Relaxed crystal structures

Zr3Pd12Cd (P4/mmm), relaxed in r2SCAN:
{"group": "P4/mmm", "cell": {"a": 3.998, "c": 16}, "sites": [["Zr", "1a", 0, 0, 0], ["Zr", "2g", 0, 0, 0.2544], ["Pd", "1c", 0.5, 0.5, 0], ["Pd", "1d", 0.5, 0.5, 0.5], ["Pd", "2h", 0.5, 0.5, 0.2476], ["Pd", "4i", 0, 0.5, 0.1238], ["Pd", "4i", 0, 0.5, 0.3715], ["Cd", "1b", 0, 0, 0.5]]}

Hf3Pd12Hg (P4/mmm), relaxed in r2SCAN:
{"group": "P4/mmm", "cell": {"a": 3.984, "c": 16.032}, "sites": [["Hf", "1a", 0, 0, 0], ["Hf", "2g", 0, 0, 0.2523], ["Pd", "1c", 0.5, 0.5, 0], ["Pd", "1d", 0.5, 0.5, 0.5], ["Pd", "2h", 0.5, 0.5, 0.2461], ["Pd", "4i", 0, 0.5, 0.123], ["Pd", "4i", 0, 0.5, 0.3686], ["Hg", "1b", 0, 0, 0.5]]}

Hf3Pd12Zn (P4/mmm), relaxed in r2SCAN:
{"group": "P4/mmm", "cell": {"a": 3.968, "c": 15.752}, "sites": [["Hf", "1a", 0, 0, 0], ["Hf", "2g", 0, 0, 0.2578], ["Pd", "1c", 0.5, 0.5, 0], ["Pd", "1d", 0.5, 0.5, 0.5], ["Pd", "2h", 0.5, 0.5, 0.2513], ["Pd", "4i", 0, 0.5, 0.1257], ["Pd", "4i", 0, 0.5, 0.3775], ["Zn", "1b", 0, 0, 0.5]]}

Ti3Pd12Hg (P4/mmm), relaxed in r2SCAN:
{"group": "P4/mmm", "cell": {"a": 3.916, "c": 15.786}, "sites": [["Ti", "1a", 0, 0, 0], ["Ti", "2g", 0, 0, 0.2507], ["Pd", "1c", 0.5, 0.5, 0], ["Pd", "1d", 0.5, 0.5, 0.5], ["Pd", "2h", 0.5, 0.5, 0.2434], ["Pd", "4i", 0, 0.5, 0.1213], ["Pd", "4i", 0, 0.5, 0.3642], ["Hg", "1b", 0, 0, 0.5]]}

Ti8Pd24C (I4/mmm), no spin, relaxed in r2SCAN:
{"group": "I4/mmm", "cell": {"a": 5.549, "c": 31.261}, "sites": [["C", "2a", 0, 0, 0], ["Ti", "4e", 0, 0, 0.0654], ["Ti", "4e", 0, 0, 0.1878], ["Ti", "4e", 0, 0, 0.3116], ["Ti", "4e", 0, 0, 0.436], ["Pd", "8g", 0, 0.5, 0.0647], ["Pd", "8g", 0, 0.5, 0.1883], ["Pd", "8h", 0.2627, 0.2627, 0], ["Pd", "16m", 0.2506, 0.2506, 0.1267], ["Pd", "8f", 0.25, 0.25, 0.25]]}

Ti8Pd30Hg2C (I4/mmm), no spin, relaxed in r2SCAN:
{"group": "I4/mmm", "cell": {"a": 5.565, "c": 39.472}, "sites": [["C", "2a", 0, 0, 0], ["Ti", "4e", 0, 0, 0.0527], ["Ti", "4e", 0, 0, 0.1514], ["Hg", "4e", 0, 0, 0.2501], ["Ti", "4e", 0, 0, 0.348], ["Ti", "4e", 0, 0, 0.4481], ["Pd", "8g", 0, 0.5, 0.0504], ["Pd", "8g", 0, 0.5, 0.1475], ["Pd", "4d", 0, 0.5, 0.25], ["Pd", "8h", 0.2618, 0.2618, 0], ["Pd", "16m", 0.251, 0.251, 0.0989], ["Pd", "16m", 0.2497, 0.2497, 0.1959]]}

Zr4Pd18Cd2C (I4mm), no spin, relaxed in r2SCAN:
{"group": "I4mm", "cell": {"a": 5.697, "c": 24.095}, "sites": [["C", "2a", 0, 0, 0.1692], ["Pd", "2a", 0, 0, 0.0817], ["Pd", "2a", 0, 0, 0.2521], ["Pd", "2a", 0, 0, 0.418], ["Pd", "2a", 0, 0, 0.582], ["Pd", "2a", 0, 0, 0.7502], ["Pd", "2a", 0, 0, 0.9181], ["Zr", "4b", 0, 0.5, 0.0792], ["Zr", "4b", 0, 0.5, 0.4126], ["Cd", "4b", 0, 0.5, 0.2522], ["Pd", "8c", 0.2501, 0.2501, -0.0004], ["Pd", "8c", 0.2547, 0.2547, 0.1641], ["Pd", "8c", 0.2505, 0.2505, 0.3362]]}

Hf4Pd18Hg2C (I4mm), no spin, relaxed in r2SCAN:
{"group": "I4mm", "cell": {"a": 5.686, "c": 24.147}, "sites": [["C", "2a", 0, 0, 0.169], ["Pd", "2a", 0, 0, 0.0814], ["Pd", "2a", 0, 0, 0.2518], ["Pd", "2a", 0, 0, 0.4189], ["Pd", "2a", 0, 0, 0.5811], ["Pd", "2a", 0, 0, 0.75], ["Pd", "2a", 0, 0, 0.9188], ["Hf", "4b", 0, 0.5, 0.0787], ["Hf", "4b", 0, 0.5, 0.4136], ["Hg", "4b", 0, 0.5, 0.2527], ["Pd", "8c", 0.2498, 0.2498, -0.0002], ["Pd", "8c", 0.2546, 0.2546, 0.1624], ["Pd", "8c", 0.2504, 0.2504, 0.338]]}

Zr3Pd12Hg (P4/mmm), relaxed in r2SCAN:
{"group": "P4/mmm", "cell": {"a": 4, "c": 16.061}, "sites": [["Zr", "1a", 0, 0, 0], ["Zr", "2g", 0, 0, 0.2532], ["Pd", "1c", 0.5, 0.5, 0], ["Pd", "1d", 0.5, 0.5, 0.5], ["Pd", "2h", 0.5, 0.5, 0.2468], ["Pd", "4i", 0, 0.5, 0.1232], ["Pd", "4i", 0, 0.5, 0.3697], ["Hg", "1b", 0, 0, 0.5]]}

Hf3Pd12Cd (P4/mmm), relaxed in r2SCAN:
{"group": "P4/mmm", "cell": {"a": 3.982, "c": 15.974}, "sites": [["Hf", "1a", 0, 0, 0], ["Hf", "2g", 0, 0, 0.2534], ["Pd", "1c", 0.5, 0.5, 0], ["Pd", "1d", 0.5, 0.5, 0.5], ["Pd", "2h", 0.5, 0.5, 0.2469], ["Pd", "4i", 0, 0.5, 0.1235], ["Pd", "4i", 0, 0.5, 0.3704], ["Cd", "1b", 0, 0, 0.5]]}

Ti3Pd12Cd (P4/mmm), relaxed in r2SCAN:
{"group": "P4/mmm", "cell": {"a": 3.913, "c": 15.733}, "sites": [["Ti", "1a", 0, 0, 0], ["Ti", "2g", 0, 0, 0.2518], ["Pd", "1c", 0.5, 0.5, 0], ["Pd", "1d", 0.5, 0.5, 0.5], ["Pd", "2h", 0.5, 0.5, 0.2442], ["Pd", "4i", 0, 0.5, 0.1218], ["Pd", "4i", 0, 0.5, 0.3659], ["Cd", "1b", 0, 0, 0.5]]}

Zr3Pd12Zn (P4/mmm), relaxed in r2SCAN:
{"group": "P4/mmm", "cell": {"a": 3.985, "c": 15.776}, "sites": [["Zr", "1a", 0, 0, 0], ["Zr", "2g", 0, 0, 0.2589], ["Pd", "1c", 0.5, 0.5, 0], ["Pd", "1d", 0.5, 0.5, 0.5], ["Pd", "2h", 0.5, 0.5, 0.2519], ["Pd", "4i", 0, 0.5, 0.1259], ["Pd", "4i", 0, 0.5, 0.3786], ["Zn", "1b", 0, 0, 0.5]]}

Ti3Pd12Cd (P4/mmm), relaxed in BEEF-vdW:
{"group": "P4/mmm", "cell": {"a": 3.979, "c": 15.96}, "sites": [["Ti", "1a", 0, 0, 0], ["Ti", "2g", 0, 0, 0.2511], ["Pd", "1c", 0.5, 0.5, 0], ["Pd", "1d", 0.5, 0.5, 0.5], ["Pd", "2h", 0.5, 0.5, 0.2436], ["Pd", "4i", 0, 0.5, 0.1215], ["Pd", "4i", 0, 0.5, 0.3649], ["Cd", "1b", 0, 0, 0.5]]}
